Relaxed structures: Hg0.6875Zn0.3125S0.0625Te0.9375/Hg0.375Cd0.625S0.25Te0.75 on CdTe(001)

Each layer is strained to the substrate's lattice, and an alloy is one quasirandom cell.

A superlattice of the two layers (Cd15Hg27S7Te41Zn6), relaxed in r2SCAN:
96
Lattice="9.232 0 0 0 9.232 0 0 0 36.687" pbc="T T T"
Hg 9.222 9.222 0.62
Zn -0.001 4.604 0.792
Hg 4.621 9.135 0.75
Hg 4.624 4.666 0.883
Te 2.16 4.598 2.314
Te 7.079 4.588 2.333
Te 2.263 9.186 2.281
Te 6.967 9.199 2.306
Hg 2.119 2.25 3.904
Hg 2.191 6.904 3.933
Hg 7.06 6.904 3.933
Hg 7.127 2.254 3.952
Te 4.603 2.289 5.303
Te 4.622 6.949 5.381
S 0.032 2.176 5.493
Te 0.009 7.043 5.664
Zn 0.029 0.249 6.843
Hg 4.565 4.592 6.869
Hg 4.564 0.042 6.992
Hg 0.033 4.413 6.96
Te 7.062 0.148 8.37
Te 2.154 0.033 8.485
Te 6.903 4.491 8.453
Te 2.322 4.602 8.565
Zn 2.281 2.289 9.905
Zn 6.958 2.29 9.899
Zn 2.268 6.953 9.894
Hg 6.991 6.965 9.861
Te 4.621 2.272 11.206
Te 0.003 2.418 11.315
Te 4.521 6.973 11.317
Te 0.118 6.831 11.431
Hg 4.601 4.574 12.842
Hg 0.02 0.049 12.86
Zn 0.028 4.59 12.859
Hg 4.59 0.069 12.965
Te 7.052 4.555 14.322
Te 2.189 4.528 14.377
Te 6.958 0.047 14.493
Te 2.27 0.063 14.551
Hg 2.267 6.852 15.938
Hg 6.974 6.856 15.92
Hg 7.155 2.355 16.141
Hg 2.074 2.353 16.215
Te 4.63 2.37 17.497
Te 4.625 6.88 17.505
Te 9.228 6.921 17.601
S 9.211 2.355 17.718
Hg 4.624 0.021 19.016
Hg 9.219 0.106 19.117
Cd 4.619 4.614 19.168
Hg 9.225 4.567 19.171
Te 2.335 0.006 20.675
Te 6.892 0.006 20.699
Te 2.323 4.625 20.787
Te 6.906 4.626 20.798
Cd 2.323 2.27 22.323
Cd 6.915 2.277 22.34
Cd 2.473 6.978 22.366
Cd 6.759 6.971 22.381
Te 0.003 6.94 23.789
S 4.612 7.011 23.814
Te 0.008 2.298 23.932
Te 4.613 2.26 23.923
Cd 4.596 4.817 25.154
Cd 0.004 4.685 25.444
Cd 4.614 9.073 25.422
Hg 9.202 9.17 25.446
S 2.371 9.152 26.724
S 6.854 9.167 26.729
Te 6.832 4.639 26.852
Te 2.387 4.669 26.884
Cd 2.338 2.071 28.09
Hg 6.888 2.074 28.188
Cd 2.482 7.144 28.296
Hg 6.8 7.089 28.265
Te 0.018 2.219 29.731
Te 0.011 7.027 29.683
S 4.614 7.036 29.715
Te 4.583 2.235 29.765
Cd 4.611 4.817 30.999
Hg 0.008 4.658 31.196
Hg 4.611 9.1 31.314
Hg 9.225 9.192 31.464
Te 2.385 4.7 32.744
Te 6.849 4.699 32.725
Te 2.35 9.147 32.997
Te 6.872 9.151 32.988
Cd 2.335 2.388 34.326
Cd 6.897 2.395 34.314
Cd 2.514 6.825 34.614
Cd 6.717 6.821 34.595
Te 9.228 2.456 35.915
Te 9.225 6.745 35.95
Te 4.62 2.333 35.958
S 4.622 6.859 36.071
